Relaxed structures from a DFT study of Mg on Ga's site at the As core of the Lomer edge dislocation in GaAs (F-43m)

They can include metastable forms and reference structures, such as a clean host or a free molecule. Learned potentials proposed many of the starting structures, and made any amorphous part.

The defect in the dipole's cell (As280Ga279Mg, charge -1), relaxed in r2SCAN:
560
Lattice="19.9079 -20.1493 -2.0116 19.9108 20.1493 1.9971 0 0 16.0337" pbc="T T T"
Ga 27.828 -0.651 -0.054
Ga 19.945 -18.003 -0.007
As 22.041 -16.567 -0.008
As 18.068 -16.513 -0.007
Ga 20.438 -12.251 -0.008
Ga 24.431 -12.286 -0.009
Ga 16.542 -12.142 -0.006
Ga 12.627 -11.979 -0.005
As 26.51 -10.888 -0.01
As 18.53 -10.756 -0.006
As 22.452 -10.815 -0.009
As 10.613 -10.672 -0.004
As 14.635 -10.678 -0.006
Ga 8.634 -6.674 -0.003
Ga 12.601 -6.672 -0.005
Ga 16.503 -6.562 -0.006
Ga 20.374 -6.476 -0.007
Ga 24.383 -6.469 -0.011
Ga 28.47 -6.382 -0.013
Ga 32.577 -6.379 -0.012
As 10.617 -5.36 -0.004
As 6.728 -5.223 -0.003
As 14.508 -5.222 -0.005
As 18.361 -5.037 -0.006
As 22.324 -5.029 -0.007
As 26.363 -4.98 -0.01
As 34.688 -4.973 -0.012
As 30.525 -4.859 -0.011
Ga 9.404 -1.236 -0.004
Ga 11.84 -1.236 -0.004
Ga 5.554 -0.822 -0.002
Ga 15.694 -0.819 -0.007
Ga 1.537 -0.742 -0.001
Ga 19.727 -0.729 -0.003
Ga 23.793 -0.709 -0.039
Ga 37.316 -0.697 -0.013
Ga 33.217 -0.618 -0.01
As 19.55 -19.405 1.997
Ga 18.286 -15.097 1.996
Ga 22.255 -15.143 1.996
As 20.325 -13.675 1.996
As 24.344 -13.74 1.995
As 16.472 -13.519 1.998
Ga 18.531 -9.361 1.997
Ga 22.456 -9.368 1.995
Ga 26.501 -9.395 1.994
Ga 10.616 -9.331 2
Ga 14.627 -9.332 1.998
As 8.606 -8.016 2.001
As 12.625 -8.014 1.999
As 16.579 -7.933 1.998
As 20.472 -7.903 1.996
As 24.466 -7.931 1.994
As 28.512 -7.879 1.994
Ga 10.62 -4.028 2
Ga 6.848 -3.861 2.001
Ga 14.395 -3.859 1.999
Ga 18.175 -3.62 1.997
Ga 22.151 -3.588 1.995
Ga 26.236 -3.518 1.994
Ga 34.818 -3.515 1.992
Ga 30.5 -3.359 1.993
As 8.795 -2.51 2
As 12.445 -2.512 2
As 5.121 -2.214 2.002
As 16.121 -2.213 1.998
As 20.065 -2.147 1.997
As 24.081 -2.115 1.995
As 36.986 -2.117 1.99
As 28.233 -2.02 1.993
As 32.815 -2.024 1.992
Ga 8.183 1.911 2.002
Ga 13.046 1.911 1.999
Ga 4.051 2.097 2.003
Ga 17.163 2.103 1.997
Mg 24.988 2.087 1.998
Ga 21.181 2.199 1.996
Ga 35.915 2.206 1.99
Ga 28.737 2.704 1.993
Ga 32.25 2.687 1.992
As 10.612 3.105 2
As 6.238 3.466 2.002
As 14.979 3.471 1.999
As 19.061 3.594 1.997
As 22.991 3.736 1.996
As 26.694 3.911 1.994
As 34.276 3.934 1.992
As 30.509 4.269 1.993
Ga 8.599 7.716 2.001
Ga 12.632 7.717 2
Ga 16.706 7.869 1.998
Ga 20.693 7.91 1.997
Ga 24.592 8 1.995
Ga 28.509 8.167 1.994
As 10.615 9.24 2.001
As 14.626 9.267 1.999
As 18.68 9.347 1.998
As 22.608 9.399 1.996
As 26.499 9.469 1.995
Ga 24.644 13.585 1.995
Ga 16.759 13.684 1.999
Ga 20.771 13.675 1.997
As 18.82 15.124 1.998
As 22.786 15.112 1.996
Ga 19.945 -18.004 4.001
As 22.041 -16.567 4
As 18.068 -16.513 4
Ga 20.438 -12.251 4
Ga 24.431 -12.286 3.999
Ga 16.542 -12.142 4.002
Ga 12.627 -11.979 4.002
As 26.51 -10.888 3.998
As 18.53 -10.756 4.001
As 22.452 -10.815 3.999
As 10.615 -10.669 4.006
As 14.635 -10.679 4.003
Ga 8.634 -6.674 4.005
Ga 12.602 -6.672 4.003
Ga 16.503 -6.562 4.002
Ga 20.374 -6.476 3.999
Ga 24.383 -6.469 4
Ga 28.47 -6.382 3.999
Ga 32.577 -6.379 3.997
As 10.617 -5.36 4.004
As 6.729 -5.222 4.005
As 14.508 -5.222 4.003
As 18.361 -5.037 4
As 22.324 -5.03 3.998
As 26.363 -4.98 3.998
As 34.688 -4.973 3.996
As 30.525 -4.859 3.997
Ga 9.404 -1.235 4.003
Ga 11.84 -1.236 4.005
Ga 5.554 -0.822 4.006
Ga 15.694 -0.819 4.002
Ga 1.537 -0.742 4.007
Ga 19.727 -0.729 3.996
Ga 23.792 -0.711 4.029
Ga 27.829 -0.65 4.039
Ga 37.316 -0.696 3.994
Ga 33.216 -0.618 3.994
As 7.751 0.529 4.006
As 13.49 0.53 4.001
As 3.676 0.694 4.008
As 17.569 0.698 3.997
As 21.623 0.756 3.986
As 35.422 0.817 3.994
As 29.277 1.334 3.985
As 31.761 1.35 3.994
Ga 10.615 4.632 4.005
Ga 6.401 4.909 4.006
Ga 14.828 4.913 4.004
Ga 18.879 5.017 4.002
Ga 22.81 5.086 3.993
Ga 26.683 5.296 3.957
Ga 34.366 5.307 3.995
Ga 30.514 5.577 3.99
As 8.58 6.211 4.005
As 12.648 6.213 4.005
As 16.787 6.418 4.004
As 20.787 6.511 4.017
As 24.662 6.629 4.001
As 28.509 6.843 4.004
As 32.528 6.835 3.995
Ga 10.616 10.746 4.005
Ga 14.638 10.757 4.004
Ga 18.682 10.788 4.004
Ga 22.609 10.789 4
Ga 26.514 10.814 3.997
As 16.672 12.225 4.004
As 24.563 12.217 3.999
As 12.628 12.273 4.004
As 20.669 12.253 4.002
Ga 22.981 16.525 4
Ga 19.007 16.556 4.002
As 21.091 18.002 4.001
As 25.716 0.746 4.072
As 19.55 -19.404 6.005
Ga 18.286 -15.097 6.005
Ga 22.255 -15.143 6.004
As 20.325 -13.675 6.004
As 24.345 -13.741 6.003
As 16.472 -13.52 6.006
Ga 18.53 -9.362 6.005
Ga 22.455 -9.369 6.003
Ga 26.501 -9.398 6.003
Ga 10.617 -9.328 6.01
Ga 14.627 -9.332 6.007
As 8.607 -8.014 6.01
As 12.626 -8.013 6.008
As 16.579 -7.933 6.006
As 20.471 -7.902 6.003
As 24.465 -7.934 6.002
As 28.512 -7.882 6.002
Ga 10.619 -4.027 6.008
Ga 6.848 -3.861 6.009
Ga 14.394 -3.86 6.007
Ga 18.171 -3.621 6.003
Ga 22.131 -3.611 6.013
Ga 26.232 -3.531 6.009
Ga 34.821 -3.516 6
Ga 30.522 -3.375 6.01
As 8.795 -2.509 6.008
As 12.444 -2.512 6.009
As 5.121 -2.213 6.011
As 16.119 -2.213 6.006
As 20.061 -2.146 6.002
As 24.059 -2.148 6.021
As 28.252 -2.054 6.024
As 36.987 -2.116 5.999
As 32.819 -2.024 6
Ga 8.185 1.91 6.01
Ga 13.06 1.91 6.006
Ga 4.052 2.097 6.012
Ga 17.196 2.101 6.002
Ga 21.218 2.149 5.994
Ga 25.163 2.168 6.007
Ga 35.916 2.205 5.997
Ga 28.786 2.677 5.986
Ga 32.253 2.684 5.996
As 10.618 3.105 6.008
As 6.239 3.465 6.01
As 15.001 3.468 6.006
As 19.111 3.586 6.002
As 23.093 3.637 5.987
As 26.767 3.935 5.987
As 34.277 3.933 6
As 30.52 4.278 5.997
Ga 8.6 7.716 6.009
Ga 12.633 7.717 6.009
Ga 16.707 7.869 6.009
Ga 20.689 7.918 6.016
Ga 24.597 8.005 5.997
Ga 28.511 8.174 6.003
As 10.616 9.24 6.009
As 14.627 9.267 6.009
As 18.678 9.351 6.013
As 22.61 9.399 6.007
As 26.502 9.474 6.005
Ga 24.645 13.586 6.003
Ga 16.759 13.685 6.008
Ga 20.771 13.675 6.006
As 18.821 15.124 6.006
As 22.786 15.113 6.005
Ga 19.945 -18.004 8.01
As 22.041 -16.567 8.008
As 18.068 -16.513 8.009
Ga 20.437 -12.252 8.009
Ga 24.431 -12.288 8.007
Ga 16.541 -12.143 8.01
Ga 12.627 -11.98 8.012
As 26.511 -10.89 8.006
As 18.529 -10.757 8.009
As 22.452 -10.817 8.007
As 10.613 -10.673 8.012
As 14.635 -10.679 8.011
Ga 8.635 -6.672 8.014
Ga 12.602 -6.67 8.012
Ga 16.502 -6.562 8.011
Ga 20.367 -6.484 8.012
Ga 24.38 -6.477 8.009
Ga 28.471 -6.388 8.008
Ga 32.581 -6.385 8.008
As 10.617 -5.359 8.013
As 6.729 -5.22 8.014
As 14.508 -5.221 8.012
As 18.361 -5.037 8.008
As 22.318 -5.043 8.014
As 26.361 -4.989 8.011
As 34.688 -4.973 8.004
As 30.53 -4.87 8.01
Ga 9.403 -1.236 8.012
Ga 11.839 -1.235 8.013
Ga 5.554 -0.822 8.015
Ga 15.691 -0.82 8.01
Ga 1.537 -0.742 8.016
Ga 19.708 -0.741 8.008
Ga 23.741 -0.704 8.009
Ga 37.316 -0.697 8.003
Ga 27.828 -0.628 8.011
Ga 33.22 -0.62 8.004
As 7.751 0.53 8.014
As 13.49 0.529 8.011
As 3.676 0.694 8.016
As 17.567 0.696 8.008
As 21.6 0.746 8.005
As 25.634 0.811 8.027
As 35.423 0.818 8.002
As 29.279 1.346 8.001
As 31.765 1.348 8.003
Ga 10.62 4.631 8.012
Ga 6.402 4.908 8.014
Ga 14.838 4.909 8.011
Ga 18.895 5.007 8.007
Ga 22.862 5.042 7.995
Ga 26.679 5.296 7.995
Ga 34.366 5.305 8.004
Ga 30.52 5.575 8.002
As 8.582 6.21 8.013
As 12.655 6.21 8.012
As 16.801 6.412 8.01
As 20.822 6.477 8.008
As 24.668 6.631 8.005
As 28.512 6.837 8.005
As 32.53 6.836 8.004
Ga 10.617 10.744 8.014
Ga 14.64 10.756 8.013
Ga 18.683 10.79 8.016
Ga 22.612 10.791 8.009
Ga 26.515 10.817 8.008
As 16.673 12.226 8.014
As 24.564 12.22 8.009
As 12.629 12.271 8.013
As 20.67 12.253 8.011
Ga 22.981 16.526 8.009
Ga 19.008 16.556 8.01
As 21.092 18.002 8.009
As 19.55 -19.404 10.014
Ga 18.286 -15.097 10.014
Ga 22.255 -15.144 10.013
As 20.325 -13.675 10.013
As 24.344 -13.741 10.012
As 16.472 -13.52 10.015
Ga 18.526 -9.366 10.014
Ga 22.453 -9.373 10.012
Ga 26.501 -9.402 10.011
Ga 10.616 -9.329 10.015
Ga 14.626 -9.332 10.015
As 8.607 -8.014 10.017
As 12.625 -8.013 10.015
As 16.579 -7.933 10.015
As 20.467 -7.91 10.013
As 24.464 -7.94 10.011
As 28.513 -7.887 10.01
Ga 10.619 -4.027 10.017
Ga 6.848 -3.861 10.018
Ga 14.393 -3.859 10.016
Ga 18.17 -3.624 10.014
Ga 22.137 -3.603 10.012
Ga 26.226 -3.527 10.011
Ga 34.822 -3.518 10.009
Ga 30.523 -3.371 10.01
As 8.795 -2.509 10.017
As 12.444 -2.511 10.017
As 5.121 -2.213 10.02
As 16.119 -2.213 10.015
As 20.058 -2.149 10.014
As 24.065 -2.128 10.012
As 36.987 -2.117 10.007
As 28.232 -2.034 10.01
As 32.82 -2.024 10.009
Ga 8.185 1.91 10.019
Ga 13.06 1.91 10.015
Ga 4.052 2.097 10.02
Ga 17.195 2.099 10.014
Ga 21.208 2.143 10.013
Ga 25.135 2.198 10.013
Ga 35.916 2.205 10.007
Ga 28.787 2.679 10.01
Ga 32.253 2.682 10.009
As 10.619 3.105 10.017
As 6.239 3.465 10.018
As 15.002 3.467 10.015
As 19.11 3.585 10.014
As 23.078 3.64 10.013
As 26.768 3.935 10.011
As 34.276 3.933 10.009
As 30.52 4.278 10.01
Ga 8.601 7.714 10.018
Ga 12.637 7.715 10.016
Ga 16.715 7.864 10.015
Ga 20.709 7.895 10.014
Ga 24.598 8.002 10.012
Ga 28.509 8.168 10.01
As 10.619 9.237 10.017
As 14.633 9.263 10.015
As 18.692 9.337 10.015
As 22.613 9.397 10.012
As 26.502 9.471 10.011
Ga 24.645 13.589 10.012
Ga 16.759 13.687 10.016
Ga 20.772 13.677 10.014
As 18.821 15.125 10.014
As 22.786 15.115 10.013
Ga 19.945 -18.004 12.018
As 22.041 -16.567 12.017
As 18.068 -16.513 12.018
Ga 20.437 -12.252 12.018
Ga 24.43 -12.287 12.016
Ga 16.541 -12.143 12.02
Ga 12.626 -11.979 12.022
As 26.51 -10.89 12.015
As 18.529 -10.757 12.02
As 22.451 -10.817 12.017
As 10.615 -10.669 12.019
As 14.635 -10.679 12.019
Ga 8.634 -6.674 12.022
Ga 12.601 -6.672 12.02
Ga 16.501 -6.562 12.02
Ga 20.367 -6.484 12.014
Ga 24.38 -6.477 12.013
Ga 28.471 -6.388 12.012
Ga 32.582 -6.386 12.01
As 10.617 -5.36 12.021
As 6.729 -5.222 12.022
As 14.507 -5.222 12.02
As 18.36 -5.037 12.019
As 22.318 -5.043 12.011
As 26.361 -4.989 12.011
As 34.689 -4.975 12.012
As 30.531 -4.871 12.009
Ga 9.403 -1.236 12.021
Ga 11.839 -1.236 12.022
Ga 5.554 -0.822 12.024
Ga 15.691 -0.82 12.019
Ga 1.537 -0.742 12.025
Ga 19.708 -0.742 12.019
Ga 23.741 -0.704 12.014
Ga 37.316 -0.697 12.012
Ga 27.829 -0.628 12.01
Ga 33.221 -0.621 12.014
As 7.751 0.529 12.023
As 13.49 0.529 12.02
As 3.676 0.694 12.025
As 17.567 0.696 12.02
As 21.6 0.746 12.021
As 25.634 0.811 11.999
As 35.423 0.818 12.012
As 29.278 1.346 12.019
As 31.764 1.347 12.015
Ga 10.62 4.631 12.021
Ga 6.402 4.908 12.023
Ga 14.838 4.909 12.02
Ga 18.895 5.007 12.021
Ga 22.862 5.042 12.031
Ga 26.679 5.297 12.026
Ga 34.367 5.305 12.013
Ga 30.52 5.574 12.018
As 8.582 6.21 12.022
As 12.655 6.21 12.021
As 16.801 6.412 12.02
As 20.822 6.477 12.02
As 24.668 6.631 12.018
As 28.512 6.837 12.016
As 32.53 6.836 12.014
Ga 10.619 10.741 12.021
Ga 14.642 10.753 12.019
Ga 18.683 10.789 12.014
Ga 22.612 10.791 12.016
Ga 26.515 10.817 12.015
As 16.674 12.225 12.017
As 24.564 12.22 12.015
As 12.633 12.266 12.02
As 20.671 12.253 12.016
Ga 22.981 16.526 12.018
Ga 19.008 16.556 12.019
As 21.092 18.002 12.018
As 19.551 -19.405 14.022
Ga 18.286 -15.097 14.022
Ga 22.254 -15.143 14.021
As 20.325 -13.675 14.022
As 24.344 -13.74 14.02
As 16.472 -13.52 14.024
Ga 18.53 -9.362 14.023
Ga 22.455 -9.369 14.02
Ga 26.501 -9.398 14.019
Ga 10.616 -9.331 14.026
Ga 14.626 -9.332 14.024
As 8.606 -8.016 14.026
As 12.625 -8.014 14.024
As 16.579 -7.933 14.024
As 20.471 -7.902 14.023
As 24.465 -7.934 14.02
As 28.512 -7.882 14.018
Ga 10.619 -4.028 14.025
Ga 6.847 -3.862 14.026
Ga 14.393 -3.861 14.024
Ga 18.171 -3.621 14.024
Ga 22.132 -3.611 14.012
Ga 26.232 -3.531 14.012
Ga 34.822 -3.517 14.017
Ga 30.524 -3.376 14.009
As 8.795 -2.51 14.025
As 12.444 -2.512 14.025
As 5.121 -2.214 14.028
As 16.118 -2.213 14.023
As 20.061 -2.146 14.025
As 24.059 -2.148 14.003
As 28.254 -2.055 13.996
As 36.987 -2.117 14.016
As 32.82 -2.025 14.017
Ga 8.185 1.91 14.027
Ga 13.06 1.91 14.025
Ga 4.052 2.097 14.029
Ga 17.195 2.1 14.026
Ga 21.217 2.148 14.032
Ga 25.164 2.167 14.019
Ga 35.916 2.205 14.016
Ga 28.785 2.677 14.035
Ga 32.253 2.683 14.022
As 10.618 3.105 14.026
As 6.239 3.465 14.027
As 15.001 3.468 14.025
As 19.111 3.586 14.026
As 23.093 3.636 14.039
As 26.767 3.935 14.034
As 34.277 3.933 14.017
As 30.519 4.277 14.022
Ga 8.6 7.715 14.026
Ga 12.633 7.716 14.024
Ga 16.708 7.868 14.022
Ga 20.69 7.917 14.011
Ga 24.597 8.005 14.027
Ga 28.51 8.174 14.018
As 10.616 9.238 14.025
As 14.628 9.265 14.023
As 18.678 9.35 14.017
As 22.61 9.399 14.018
As 26.501 9.474 14.018
Ga 24.645 13.586 14.02
Ga 16.76 13.683 14.023
Ga 20.772 13.675 14.022
As 18.821 15.124 14.022
As 22.786 15.113 14.021
As 7.751 0.529 16.031
As 13.49 0.53 16.029
As 3.676 0.694 16.033
As 17.569 0.698 16.03
As 25.717 0.748 15.955
As 21.623 0.756 16.039
As 35.423 0.817 16.02
As 29.276 1.333 16.034
As 31.761 1.349 16.024
Ga 10.616 4.631 16.03
Ga 6.401 4.908 16.032
Ga 14.829 4.913 16.027
Ga 18.879 5.017 16.026
Ga 22.81 5.086 16.033
Ga 34.366 5.306 16.022
Ga 30.514 5.577 16.029
As 8.58 6.21 16.031
As 12.648 6.213 16.029
As 16.788 6.418 16.026
As 20.787 6.51 16.01
As 24.662 6.629 16.022
As 28.509 6.843 16.017
As 32.528 6.835 16.022
Ga 10.617 10.744 16.029
Ga 14.639 10.756 16.028
Ga 18.682 10.788 16.026
Ga 22.609 10.789 16.025
Ga 26.514 10.814 16.026
As 16.673 12.225 16.027
As 24.563 12.217 16.024
As 12.629 12.271 16.029
As 20.669 12.252 16.026
Ga 22.981 16.525 16.026
Ga 19.008 16.555 16.027
As 21.092 18.002 16.026
Ga 26.683 5.295 16.065
